Relaxed structures from a DFT study of the reaction O-H* + TiCl4 → O-TiCl3* + HCl (first ligand exchange) on hydroxylated wurtzite ZnO(10-10), with 3.0 terminal OH, 3.0 bridging OH and 3.0 H2O per nm²

They can include metastable forms and reference structures, such as a clean host or a free molecule. Learned potentials proposed many of the starting structures, and made any amorphous part.

A slab (Cl3H31O80TiZn64), relaxed in r2SCAN+rVV10 with the first 88 atoms held:
179
Lattice="12.9027 0 0 0 10.3924 0 0 0 30" pbc="T T F"
H 1.854 4.167 6.003
H 8.318 4.17 6.008
H 1.847 9.373 6
H 8.319 9.37 6.008
H 6.069 4.037 6.57
H 12.515 4.037 6.569
H 6.075 9.238 6.571
H 12.517 9.236 6.568
O 1.286 4.003 6.761
O 5.088 4.026 6.765
O 7.744 4.007 6.762
O 11.533 4.026 6.764
O 1.282 9.206 6.76
O 5.092 9.226 6.764
O 7.747 9.205 6.763
O 11.533 9.224 6.76
H 4.942 3.122 7.176
H 11.389 3.121 7.174
H 4.946 8.321 7.171
H 11.388 8.32 7.169
H 1.544 2.453 7.562
H 7.999 2.456 7.565
H 1.546 7.647 7.561
H 8.002 7.651 7.565
O 4.84 1.925 8.349
O 11.291 1.925 8.347
Zn 1.596 5.087 8.326
Zn 8.048 5.091 8.327
O 4.841 7.121 8.347
O 11.292 7.121 8.347
Zn 1.595 10.286 8.326
Zn 8.048 10.287 8.33
Zn 4.858 0.016 8.387
Zn 11.307 0.016 8.384
O 1.598 1.899 8.387
O 8.049 1.902 8.389
Zn 4.857 5.212 8.388
Zn 11.308 5.212 8.388
O 1.599 7.095 8.386
O 8.051 7.097 8.39
Zn 3.285 2.573 9.286
Zn 6.37 2.577 9.334
Zn 9.738 2.574 9.289
Zn 12.822 2.575 9.333
O 3.223 4.545 9.29
O 9.675 4.546 9.292
Zn 3.287 7.769 9.285
Zn 6.372 7.772 9.333
Zn 9.739 7.77 9.288
Zn 12.823 7.772 9.332
O 3.223 9.742 9.289
O 9.676 9.742 9.292
O 0.008 4.541 9.365
O 6.46 4.542 9.366
O 0.007 9.737 9.365
O 6.46 9.737 9.367
O 3.217 1.942 11.145
O 9.669 1.943 11.146
O 3.217 7.139 11.144
O 9.669 7.139 11.147
O 0 1.941 11.18
O 6.451 1.942 11.181
Zn 0.002 5.164 11.217
Zn 3.221 5.161 11.169
Zn 6.453 5.164 11.218
Zn 9.673 5.161 11.171
O 0 7.138 11.18
O 6.451 7.138 11.181
Zn 0.001 10.359 11.217
Zn 3.221 10.357 11.169
Zn 6.452 10.36 11.218
Zn 9.673 10.357 11.171
Zn 1.617 2.58 12.08
Zn 4.825 2.575 12.082
Zn 8.068 2.58 12.08
Zn 11.278 2.576 12.082
O 1.624 4.546 12.136
O 4.824 4.545 12.131
O 8.075 4.546 12.136
O 11.277 4.545 12.132
Zn 1.617 7.776 12.079
Zn 4.826 7.771 12.081
Zn 8.068 7.777 12.08
Zn 11.279 7.772 12.082
O 1.623 9.742 12.136
O 4.824 9.74 12.131
O 8.075 9.743 12.136
O 11.276 9.74 12.132
Zn 8.073 0.002 13.984
O 1.594 1.965 13.951
O 4.841 1.962 13.956
O 8.051 1.97 13.953
O 11.291 1.961 13.956
Zn 1.604 5.189 13.986
Zn 4.839 5.191 13.978
Zn 8.063 5.191 13.984
Zn 11.289 5.184 13.985
O 1.603 7.157 13.956
O 4.839 7.16 13.962
O 8.051 7.158 13.951
O 11.294 7.156 13.958
Zn 1.601 10.386 13.99
Zn 4.837 10.38 13.985
Zn 11.293 10.379 13.987
Zn 3.212 2.574 14.875
Zn 6.449 2.571 14.916
Zn 9.671 2.584 14.885
Zn 12.896 2.579 14.923
O 0.001 4.559 14.925
O 3.228 4.552 14.907
O 6.447 4.553 14.925
O 9.669 4.558 14.908
Zn -0.001 7.775 14.922
Zn 3.216 7.785 14.889
Zn 6.452 7.796 14.905
Zn 9.669 7.78 14.884
O -0.001 9.75 14.926
O 3.217 9.752 14.897
O 6.462 9.768 14.91
O 9.674 9.753 14.906
O 3.205 1.956 16.72
O 9.652 1.963 16.73
Zn 3.215 5.213 16.724
Zn 6.475 5.232 16.742
O 3.207 7.151 16.748
O 9.658 7.15 16.728
O 6.449 1.978 16.799
O 12.887 1.96 16.789
Zn 9.753 5.189 16.758
Zn 12.817 5.189 16.787
O 0.006 7.155 16.8
O 6.461 7.171 16.776
Zn 3.287 10.372 16.755
Zn 6.411 10.383 16.774
Zn 9.754 10.391 16.756
Zn 12.83 10.382 16.792
Zn 4.802 2.477 17.735
Zn 11.265 2.62 17.717
O 1.603 4.472 17.652
O 4.851 4.47 17.656
O 8.064 4.518 17.715
O 11.279 4.531 17.735
Zn 4.832 7.842 17.726
Zn 11.267 7.824 17.7
O 1.61 9.71 17.67
O 4.851 9.738 17.674
O 8.077 9.71 17.698
O 11.28 9.727 17.728
Zn 1.61 2.47 17.792
Zn 8.077 2.512 17.787
Zn 1.626 7.736 17.774
Zn 8.077 7.712 17.788
H 1.66 4.874 18.547
H 4.796 4.931 18.522
H 8.131 5.103 18.528
H 1.676 10.242 18.521
H 8.12 10.274 18.521
H 11.182 0.538 18.941
H 11.195 5.726 18.913
H 4.713 0.47 19.011
O 4.691 6.655 19.245
O 1.912 1.335 19.288
O 8.365 1.4 19.324
O 11.02 1.444 19.328
O 8.39 6.588 19.315
O 11.064 6.633 19.32
O 4.566 1.388 19.368
O 1.703 6.638 19.393
H 10.039 1.445 19.526
H 10.09 6.646 19.54
H 3.581 1.402 19.565
H 0.934 6.797 19.955
H 1.437 1.524 20.103
H 7.811 1.551 20.096
H 7.81 6.717 20.072
Cl 3.066 4.288 20.471
Ti 3.497 6.63 20.467
Cl 3.01 8.89 20.689
Cl 4.58 6.512 22.424

A slab (Cl3H31O80TiZn64), relaxed in r2SCAN+rVV10 with the first 88 atoms held:
179
Lattice="12.9027 0 0 0 10.3924 0 0 0 30" pbc="T T F"
H 1.854 4.167 6.003
H 8.318 4.17 6.008
H 1.847 9.373 6
H 8.319 9.37 6.008
H 6.069 4.037 6.57
H 12.515 4.037 6.569
H 6.075 9.238 6.571
H 12.517 9.236 6.568
O 1.286 4.003 6.761
O 5.088 4.026 6.765
O 7.744 4.007 6.762
O 11.533 4.026 6.764
O 1.282 9.206 6.76
O 5.092 9.226 6.764
O 7.747 9.205 6.763
O 11.533 9.224 6.76
H 4.942 3.122 7.176
H 11.389 3.121 7.174
H 4.946 8.321 7.171
H 11.388 8.32 7.169
H 1.544 2.453 7.562
H 7.999 2.456 7.565
H 1.546 7.647 7.561
H 8.002 7.651 7.565
O 4.84 1.925 8.349
O 11.291 1.925 8.347
Zn 1.596 5.087 8.326
Zn 8.048 5.091 8.327
O 4.841 7.121 8.347
O 11.292 7.121 8.347
Zn 1.595 10.286 8.326
Zn 8.048 10.287 8.33
Zn 4.858 0.016 8.387
Zn 11.307 0.016 8.384
O 1.598 1.899 8.387
O 8.049 1.902 8.389
Zn 4.857 5.212 8.388
Zn 11.308 5.212 8.388
O 1.599 7.095 8.386
O 8.051 7.097 8.39
Zn 3.285 2.573 9.286
Zn 6.37 2.577 9.334
Zn 9.738 2.574 9.289
Zn 12.822 2.575 9.333
O 3.223 4.545 9.29
O 9.675 4.546 9.292
Zn 3.287 7.769 9.285
Zn 6.372 7.772 9.333
Zn 9.739 7.77 9.288
Zn 12.823 7.772 9.332
O 3.223 9.742 9.289
O 9.676 9.742 9.292
O 0.008 4.541 9.365
O 6.46 4.542 9.366
O 0.007 9.737 9.365
O 6.46 9.737 9.367
O 3.217 1.942 11.145
O 9.669 1.943 11.146
O 3.217 7.139 11.144
O 9.669 7.139 11.147
O 0 1.941 11.18
O 6.451 1.942 11.181
Zn 0.002 5.164 11.217
Zn 3.221 5.161 11.169
Zn 6.453 5.164 11.218
Zn 9.673 5.161 11.171
O 0 7.138 11.18
O 6.451 7.138 11.181
Zn 0.001 10.359 11.217
Zn 3.221 10.357 11.169
Zn 6.452 10.36 11.218
Zn 9.673 10.357 11.171
Zn 1.617 2.58 12.08
Zn 4.825 2.575 12.082
Zn 8.068 2.58 12.08
Zn 11.278 2.576 12.082
O 1.624 4.546 12.136
O 4.824 4.545 12.131
O 8.075 4.546 12.136
O 11.277 4.545 12.132
Zn 1.617 7.776 12.079
Zn 4.826 7.771 12.081
Zn 8.068 7.777 12.08
Zn 11.279 7.772 12.082
O 1.623 9.742 12.136
O 4.824 9.74 12.131
O 8.075 9.743 12.136
O 11.276 9.74 12.132
Zn 8.074 0.001 13.984
O 1.595 1.968 13.954
O 4.844 1.96 13.958
O 8.053 1.971 13.955
O 11.291 1.961 13.956
Zn 1.605 5.189 13.985
Zn 4.839 5.192 13.978
Zn 8.065 5.193 13.983
Zn 11.291 5.184 13.986
O 1.6 7.155 13.953
O 4.841 7.16 13.962
O 8.047 7.159 13.953
O 11.291 7.155 13.958
Zn 1.597 10.389 13.987
Zn 4.841 10.376 13.99
Zn 11.291 10.379 13.985
Zn 3.217 2.566 14.879
Zn 6.45 2.566 14.918
Zn 9.672 2.586 14.885
Zn 12.895 2.581 14.919
O 3.226 4.544 14.902
O 6.449 4.548 14.918
O 0.004 4.56 14.931
O 9.67 4.56 14.91
Zn 3.215 7.798 14.878
Zn 6.45 7.804 14.913
Zn 9.666 7.78 14.884
Zn 12.9 7.773 14.918
O 12.9 9.749 14.924
O 3.21 9.761 14.888
O 6.469 9.774 14.912
O 9.676 9.752 14.907
O 3.214 1.96 16.734
O 9.654 1.965 16.731
Zn 3.213 5.217 16.712
Zn 6.48 5.232 16.73
O 3.192 7.15 16.726
O 9.655 7.151 16.73
O 6.452 1.983 16.812
O 12.888 1.961 16.789
Zn 9.756 5.191 16.759
Zn 12.825 5.185 16.792
O 6.458 7.168 16.783
O 12.9 7.151 16.795
Zn 3.292 10.371 16.76
Zn 6.405 10.38 16.794
Zn 9.752 10.391 16.755
Zn 12.826 10.381 16.787
O 4.848 4.499 17.645
O 4.842 9.731 17.63
Zn 4.816 2.466 17.728
Zn 11.264 2.622 17.718
O 1.616 4.474 17.683
O 8.067 4.52 17.716
O 11.283 4.532 17.738
Zn 11.263 7.825 17.699
Zn 4.815 7.853 17.713
O 1.605 9.709 17.664
O 8.083 9.712 17.702
O 11.28 9.729 17.729
Zn 1.605 2.467 17.779
Zn 8.084 2.515 17.795
Zn 1.622 7.736 17.753
Zn 8.072 7.714 17.79
H 4.8 5.021 18.48
H 8.13 5.107 18.529
H 1.687 10.228 18.516
H 8.127 10.27 18.526
H 1.661 4.893 18.57
H 11.189 0.534 18.931
H 11.194 5.726 18.912
O 4.587 6.639 19.216
O 1.937 1.341 19.289
O 8.387 1.408 19.332
O 11.038 1.44 19.327
O 8.388 6.591 19.32
O 11.064 6.633 19.321
O 1.707 6.689 19.397
H 10.058 1.445 19.532
H 10.089 6.646 19.54
H 3.478 1.609 19.586
O 4.413 2.022 19.608
H 0.914 6.791 19.938
H 1.428 1.486 20.092
H 7.829 1.543 20.103
H 4.261 2.822 20.146
H 7.819 6.729 20.084
Ti 3.478 6.706 20.514
Cl 2.826 4.42 20.787
Cl 2.986 8.925 20.793
Cl 4.794 6.572 22.336

A slab (Cl3H31O80TiZn64), relaxed in r2SCAN+rVV10 with the first 88 atoms held:
179
Lattice="12.9027 0 0 0 10.3924 0 0 0 30" pbc="T T F"
H 1.854 4.167 6.003
H 8.318 4.17 6.008
H 1.847 9.373 6
H 8.319 9.37 6.008
H 6.069 4.037 6.57
H 12.515 4.037 6.569
H 6.075 9.238 6.571
H 12.517 9.236 6.568
O 1.286 4.003 6.761
O 5.088 4.026 6.765
O 7.744 4.007 6.762
O 11.533 4.026 6.764
O 1.282 9.206 6.76
O 5.092 9.226 6.764
O 7.747 9.205 6.763
O 11.533 9.224 6.76
H 4.942 3.122 7.176
H 11.389 3.121 7.174
H 4.946 8.321 7.171
H 11.388 8.32 7.169
H 1.544 2.453 7.562
H 7.999 2.456 7.565
H 1.546 7.647 7.561
H 8.002 7.651 7.565
O 4.84 1.925 8.349
O 11.291 1.925 8.347
Zn 1.596 5.087 8.326
Zn 8.048 5.091 8.327
O 4.841 7.121 8.347
O 11.292 7.121 8.347
Zn 1.595 10.286 8.326
Zn 8.048 10.287 8.33
Zn 4.858 0.016 8.387
Zn 11.307 0.016 8.384
O 1.598 1.899 8.387
O 8.049 1.902 8.389
Zn 4.857 5.212 8.388
Zn 11.308 5.212 8.388
O 1.599 7.095 8.386
O 8.051 7.097 8.39
Zn 3.285 2.573 9.286
Zn 6.37 2.577 9.334
Zn 9.738 2.574 9.289
Zn 12.822 2.575 9.333
O 3.223 4.545 9.29
O 9.675 4.546 9.292
Zn 3.287 7.769 9.285
Zn 6.372 7.772 9.333
Zn 9.739 7.77 9.288
Zn 12.823 7.772 9.332
O 3.223 9.742 9.289
O 9.676 9.742 9.292
O 0.008 4.541 9.365
O 6.46 4.542 9.366
O 0.007 9.737 9.365
O 6.46 9.737 9.367
O 3.217 1.942 11.145
O 9.669 1.943 11.146
O 3.217 7.139 11.144
O 9.669 7.139 11.147
O 0 1.941 11.18
O 6.451 1.942 11.181
Zn 0.002 5.164 11.217
Zn 3.221 5.161 11.169
Zn 6.453 5.164 11.218
Zn 9.673 5.161 11.171
O 0 7.138 11.18
O 6.451 7.138 11.181
Zn 0.001 10.359 11.217
Zn 3.221 10.357 11.169
Zn 6.452 10.36 11.218
Zn 9.673 10.357 11.171
Zn 1.617 2.58 12.08
Zn 4.825 2.575 12.082
Zn 8.068 2.58 12.08
Zn 11.278 2.576 12.082
O 1.624 4.546 12.136
O 4.824 4.545 12.131
O 8.075 4.546 12.136
O 11.277 4.545 12.132
Zn 1.617 7.776 12.079
Zn 4.826 7.771 12.081
Zn 8.068 7.777 12.08
Zn 11.279 7.772 12.082
O 1.623 9.742 12.136
O 4.824 9.74 12.131
O 8.075 9.743 12.136
O 11.276 9.74 12.132
O 8.053 1.97 13.948
O 11.285 1.958 13.948
Zn 8.072 0.002 13.981
O 1.605 1.962 13.959
O 4.837 1.968 13.96
Zn 1.608 5.187 13.987
Zn 4.83 5.191 13.977
Zn 8.068 5.196 13.98
Zn 11.291 5.185 13.983
O 1.613 7.155 13.961
O 4.833 7.16 13.965
O 8.049 7.161 13.952
O 11.296 7.154 13.957
Zn 1.605 10.377 14
Zn 4.829 10.385 13.985
Zn 11.29 10.377 13.987
Zn 3.216 2.557 14.901
Zn 6.453 2.586 14.896
Zn 9.672 2.586 14.88
Zn 12.889 2.569 14.908
O 3.228 4.54 14.919
O 0.002 4.551 14.917
O 6.447 4.567 14.921
O 9.669 4.559 14.906
Zn 0.002 7.779 14.921
Zn 3.216 7.802 14.901
Zn 6.449 7.794 14.901
Zn 9.672 7.781 14.882
O 12.894 9.749 14.91
O 3.228 9.768 14.918
O 6.457 9.764 14.9
O 9.668 9.751 14.901
Zn 9.762 0.003 16.748
O 9.653 1.967 16.722
Zn 3.217 5.24 16.719
Zn 6.491 5.256 16.731
O 9.659 7.145 16.725
Zn 6.415 10.391 16.747
O 3.221 1.954 16.777
O 6.457 1.984 16.769
O 12.874 1.95 16.77
Zn 9.757 5.184 16.757
Zn 12.801 5.193 16.77
O 0.004 7.144 16.794
O 3.223 7.167 16.766
O 6.457 7.193 16.786
Zn 3.214 10.33 16.819
Zn 12.87 10.341 16.812
O 1.596 4.481 17.631
O 4.865 4.497 17.646
Zn 1.594 2.494 17.709
Zn 4.827 2.511 17.715
Zn 11.268 2.606 17.721
O 8.063 4.521 17.711
O 11.28 4.522 17.737
Zn 1.613 7.827 17.749
Zn 11.271 7.829 17.691
Zn 4.836 7.861 17.739
O 1.594 9.735 17.684
O 8.071 9.718 17.682
O 11.273 9.728 17.722
O 4.861 9.772 17.705
Zn 8.076 2.51 17.769
Zn 8.09 7.726 17.784
H 1.664 4.849 18.536
H 4.803 4.925 18.525
H 8.134 5.103 18.525
H 8.117 10.294 18.5
H 1.537 0.327 18.834
H 4.905 0.381 18.843
H 11.204 5.715 18.893
H 11.176 0.544 18.96
O 1.406 1.269 19.252
O 5.022 1.31 19.301
O 8.346 1.395 19.307
O 10.992 1.449 19.335
O 8.4 6.598 19.311
O 11.085 6.623 19.31
O 4.697 6.697 19.298
O 1.709 6.69 19.401
H 10.01 1.439 19.522
H 10.113 6.643 19.536
H 0.907 6.806 19.928
H 4.413 1.376 20.045
H 7.725 1.511 20.031
H 1.769 1.327 20.14
H 7.824 6.734 20.07
Cl 3.116 4.195 20.307
Ti 3.439 6.662 20.443
Cl 3.107 8.967 20.688
Cl 4.274 6.407 22.503

A slab (Cl3H31O80TiZn64), relaxed in r2SCAN+rVV10 with the first 88 atoms held:
179
Lattice="12.9027 0 0 0 10.3924 0 0 0 30" pbc="T T F"
H 1.854 4.167 6.003
H 8.318 4.17 6.008
H 1.847 9.373 6
H 8.319 9.37 6.009
H 6.069 4.037 6.57
H 12.515 4.037 6.569
H 6.075 9.238 6.571
H 12.516 9.236 6.568
O 1.286 4.004 6.761
O 5.088 4.026 6.765
O 7.744 4.007 6.762
O 11.533 4.026 6.764
O 1.282 9.206 6.76
O 5.092 9.226 6.764
O 7.748 9.205 6.763
O 11.533 9.224 6.76
H 4.942 3.122 7.176
H 11.389 3.121 7.174
H 4.946 8.321 7.171
H 11.388 8.32 7.169
H 1.544 2.453 7.562
H 7.999 2.456 7.565
H 1.546 7.647 7.561
H 8.002 7.651 7.565
O 4.84 1.925 8.349
O 11.291 1.925 8.347
Zn 1.596 5.087 8.326
Zn 8.048 5.091 8.327
O 4.842 7.121 8.347
O 11.292 7.121 8.347
Zn 1.596 10.286 8.326
Zn 8.048 10.287 8.33
Zn 4.858 0.016 8.388
Zn 11.308 0.016 8.384
O 1.598 1.9 8.387
O 8.049 1.902 8.39
Zn 4.858 5.212 8.388
Zn 11.308 5.212 8.388
O 1.599 7.095 8.386
O 8.051 7.097 8.39
Zn 3.285 2.573 9.286
Zn 6.37 2.577 9.334
Zn 9.738 2.574 9.288
Zn 12.822 2.575 9.333
O 3.223 4.545 9.29
O 9.675 4.546 9.292
Zn 3.287 7.769 9.285
Zn 6.372 7.772 9.333
Zn 9.739 7.77 9.288
Zn 12.823 7.772 9.332
O 3.223 9.742 9.289
O 9.676 9.742 9.292
O 0.008 4.541 9.365
O 6.46 4.542 9.366
O 0.007 9.737 9.365
O 6.46 9.737 9.367
O 3.217 1.942 11.145
O 9.669 1.943 11.146
O 3.217 7.139 11.144
O 9.669 7.139 11.147
O 0 1.941 11.18
O 6.451 1.942 11.182
Zn 0.002 5.164 11.217
Zn 3.221 5.161 11.169
Zn 6.453 5.164 11.218
Zn 9.673 5.161 11.171
O 0 7.138 11.18
O 6.451 7.138 11.181
Zn 0.001 10.359 11.217
Zn 3.221 10.357 11.169
Zn 6.452 10.36 11.218
Zn 9.673 10.357 11.171
Zn 1.617 2.58 12.08
Zn 4.825 2.576 12.082
Zn 8.068 2.58 12.08
Zn 11.278 2.576 12.082
O 1.624 4.546 12.136
O 4.824 4.545 12.131
O 8.075 4.546 12.136
O 11.277 4.545 12.132
Zn 1.617 7.776 12.079
Zn 4.826 7.771 12.081
Zn 8.068 7.777 12.08
Zn 11.279 7.772 12.082
O 1.624 9.742 12.136
O 4.824 9.74 12.131
O 8.075 9.743 12.136
O 11.276 9.74 12.132
Zn 1.62 0.001 13.984
O 1.599 1.97 13.953
O 4.839 1.96 13.955
O 8.045 1.964 13.951
O 11.293 1.962 13.956
Zn 1.612 5.191 13.984
Zn 4.837 5.184 13.985
Zn 8.055 5.189 13.985
Zn 11.292 5.192 13.978
O 1.599 7.158 13.95
O 4.842 7.156 13.958
O 8.055 7.157 13.957
O 11.291 7.16 13.963
Zn 4.84 10.379 13.986
Zn 8.053 10.386 13.99
Zn 11.288 10.38 13.986
Zn 3.219 2.584 14.885
Zn 6.444 2.579 14.921
Zn 9.664 2.574 14.874
Zn 12.9 2.571 14.916
O 3.217 4.558 14.908
O 6.452 4.558 14.923
O 9.679 4.552 14.905
O 12.899 4.553 14.924
Zn 0.001 7.796 14.908
Zn 3.217 7.78 14.883
Zn 6.45 7.775 14.921
Zn 9.668 7.785 14.89
O 0.01 9.768 14.911
O 3.222 9.753 14.906
O 6.45 9.751 14.924
O 9.668 9.752 14.897
O 3.2 1.964 16.729
O 9.657 1.957 16.719
Zn 0.026 5.232 16.74
Zn 9.667 5.212 16.722
O 3.207 7.151 16.727
O 9.658 7.151 16.749
O 6.436 1.96 16.788
O 12.9 1.978 16.8
Zn 3.3 5.189 16.758
Zn 6.365 5.189 16.784
O 0.01 7.171 16.779
O 6.458 7.155 16.798
Zn 3.302 10.391 16.756
Zn 6.378 10.382 16.791
Zn 9.739 10.373 16.755
Zn 12.862 10.383 16.776
O 8.053 4.472 17.649
Zn 11.253 2.48 17.735
Zn 4.814 2.621 17.716
O 1.613 4.519 17.716
O 4.828 4.532 17.734
O 11.303 4.472 17.653
Zn 4.816 7.824 17.699
Zn 11.281 7.84 17.73
O 1.625 9.71 17.699
O 4.829 9.727 17.727
O 8.06 9.71 17.669
O 11.302 9.736 17.675
Zn 1.625 2.513 17.788
Zn 8.061 2.471 17.79
Zn 1.628 7.712 17.788
Zn 8.077 7.736 17.776
H 8.105 4.878 18.543
H 11.25 4.943 18.516
H 1.68 5.105 18.529
H 8.125 10.242 18.52
H 1.669 10.273 18.522
H 4.731 0.538 18.94
H 4.748 5.722 18.907
H 11.164 0.47 19.009
O 11.135 6.64 19.243
O 8.363 1.335 19.286
O 1.913 1.4 19.325
O 4.57 1.445 19.327
O 1.943 6.587 19.315
O 4.62 6.629 19.317
O 11.015 1.389 19.365
O 8.145 6.627 19.391
H 3.589 1.445 19.525
H 3.646 6.644 19.539
H 10.029 1.401 19.561
H 7.376 6.793 19.951
H 7.892 1.527 20.102
H 1.362 1.554 20.097
H 1.368 6.72 20.075
Cl 9.51 4.284 20.481
Ti 9.939 6.621 20.463
Cl 9.458 8.885 20.661
Cl 11.011 6.522 22.428

A slab (Cl3H31O80TiZn64), relaxed in r2SCAN+rVV10 with the first 88 atoms held:
179
Lattice="12.9027 0 0 0 10.3924 0 0 0 30" pbc="T T F"
H 1.854 4.167 6.003
H 8.318 4.17 6.008
H 1.847 9.373 6
H 8.319 9.37 6.008
H 6.069 4.037 6.57
H 12.515 4.037 6.569
H 6.075 9.238 6.571
H 12.517 9.236 6.568
O 1.286 4.003 6.761
O 5.088 4.026 6.765
O 7.744 4.007 6.762
O 11.533 4.026 6.764
O 1.282 9.206 6.76
O 5.092 9.226 6.764
O 7.747 9.205 6.763
O 11.533 9.224 6.76
H 4.942 3.122 7.176
H 11.389 3.121 7.174
H 4.946 8.321 7.171
H 11.388 8.32 7.169
H 1.544 2.453 7.562
H 7.999 2.456 7.565
H 1.546 7.647 7.561
H 8.002 7.651 7.565
O 4.84 1.925 8.349
O 11.291 1.925 8.347
Zn 1.596 5.087 8.326
Zn 8.048 5.091 8.327
O 4.841 7.121 8.347
O 11.292 7.121 8.347
Zn 1.595 10.286 8.326
Zn 8.048 10.287 8.33
Zn 4.858 0.016 8.387
Zn 11.307 0.016 8.384
O 1.598 1.899 8.387
O 8.049 1.902 8.389
Zn 4.857 5.212 8.388
Zn 11.308 5.212 8.388
O 1.599 7.095 8.386
O 8.051 7.097 8.39
Zn 3.285 2.573 9.286
Zn 6.37 2.577 9.334
Zn 9.738 2.574 9.289
Zn 12.822 2.575 9.333
O 3.223 4.545 9.29
O 9.675 4.546 9.292
Zn 3.287 7.769 9.285
Zn 6.372 7.772 9.333
Zn 9.739 7.77 9.288
Zn 12.823 7.772 9.332
O 3.223 9.742 9.289
O 9.676 9.742 9.292
O 0.008 4.541 9.365
O 6.46 4.542 9.366
O 0.007 9.737 9.365
O 6.46 9.737 9.367
O 3.217 1.942 11.145
O 9.669 1.943 11.146
O 3.217 7.139 11.144
O 9.669 7.139 11.147
O 0 1.941 11.18
O 6.451 1.942 11.181
Zn 0.002 5.164 11.217
Zn 3.221 5.161 11.169
Zn 6.453 5.164 11.218
Zn 9.673 5.161 11.171
O 0 7.138 11.18
O 6.451 7.138 11.181
Zn 0.001 10.359 11.217
Zn 3.221 10.357 11.169
Zn 6.452 10.36 11.218
Zn 9.673 10.357 11.171
Zn 1.617 2.58 12.08
Zn 4.825 2.575 12.082
Zn 8.068 2.58 12.08
Zn 11.278 2.576 12.082
O 1.624 4.546 12.136
O 4.824 4.545 12.131
O 8.075 4.546 12.136
O 11.277 4.545 12.132
Zn 1.617 7.776 12.079
Zn 4.826 7.771 12.081
Zn 8.068 7.777 12.08
Zn 11.279 7.772 12.082
O 1.623 9.742 12.136
O 4.824 9.74 12.131
O 8.075 9.743 12.136
O 11.276 9.74 12.132
Zn 8.072 0.001 13.984
O 1.594 1.964 13.951
O 4.841 1.962 13.956
O 8.051 1.97 13.953
O 11.291 1.96 13.956
Zn 1.604 5.189 13.986
Zn 4.84 5.191 13.977
Zn 8.063 5.191 13.984
Zn 11.289 5.184 13.985
O 1.603 7.157 13.956
O 4.839 7.16 13.962
O 8.05 7.158 13.951
O 11.294 7.156 13.958
Zn 1.602 10.386 13.99
Zn 4.837 10.38 13.985
Zn 11.293 10.379 13.987
Zn 3.212 2.573 14.876
Zn 6.449 2.571 14.916
Zn 9.671 2.584 14.885
Zn 12.896 2.579 14.923
O 0.001 4.559 14.924
O 3.228 4.552 14.906
O 6.447 4.553 14.924
O 9.668 4.558 14.908
Zn -0.001 7.775 14.922
Zn 3.216 7.785 14.89
Zn 6.452 7.796 14.906
Zn 9.669 7.78 14.883
O 0 9.75 14.926
O 3.217 9.752 14.898
O 6.462 9.768 14.911
O 9.674 9.753 14.906
O 3.205 1.957 16.721
O 9.652 1.963 16.73
Zn 3.216 5.212 16.723
Zn 6.476 5.232 16.741
O 3.207 7.15 16.748
O 9.658 7.15 16.728
O 6.449 1.978 16.8
O 12.888 1.96 16.789
Zn 9.752 5.188 16.758
Zn 12.817 5.189 16.785
O 0.007 7.155 16.799
O 6.461 7.171 16.777
Zn 3.287 10.373 16.756
Zn 6.411 10.383 16.775
Zn 9.754 10.391 16.756
Zn 12.831 10.382 16.792
Zn 4.802 2.479 17.736
Zn 11.266 2.62 17.716
O 1.603 4.472 17.651
O 4.851 4.471 17.655
O 8.064 4.517 17.714
O 11.28 4.531 17.734
Zn 4.831 7.841 17.727
Zn 11.267 7.823 17.7
O 1.61 9.709 17.671
O 4.851 9.736 17.675
O 8.076 9.71 17.699
O 11.281 9.727 17.727
Zn 1.61 2.471 17.793
Zn 8.076 2.511 17.788
Zn 1.627 7.735 17.776
Zn 8.078 7.712 17.788
H 1.655 4.881 18.544
H 4.797 4.94 18.518
H 8.131 5.101 18.529
H 1.675 10.241 18.521
H 8.12 10.273 18.522
H 11.183 0.537 18.939
H 11.197 5.723 18.909
H 4.713 0.469 19.008
O 4.687 6.646 19.243
O 1.912 1.334 19.288
O 8.365 1.4 19.325
O 11.023 1.443 19.327
O 8.394 6.588 19.315
O 11.068 6.63 19.319
O 4.565 1.387 19.366
O 1.7 6.628 19.39
H 10.042 1.444 19.526
H 10.094 6.644 19.54
H 3.58 1.4 19.564
H 0.93 6.787 19.951
H 1.439 1.523 20.104
H 7.812 1.553 20.097
H 7.817 6.719 20.075
Cl 3.064 4.285 20.48
Ti 3.495 6.623 20.466
Cl 3.005 8.883 20.679
Cl 4.579 6.517 22.424
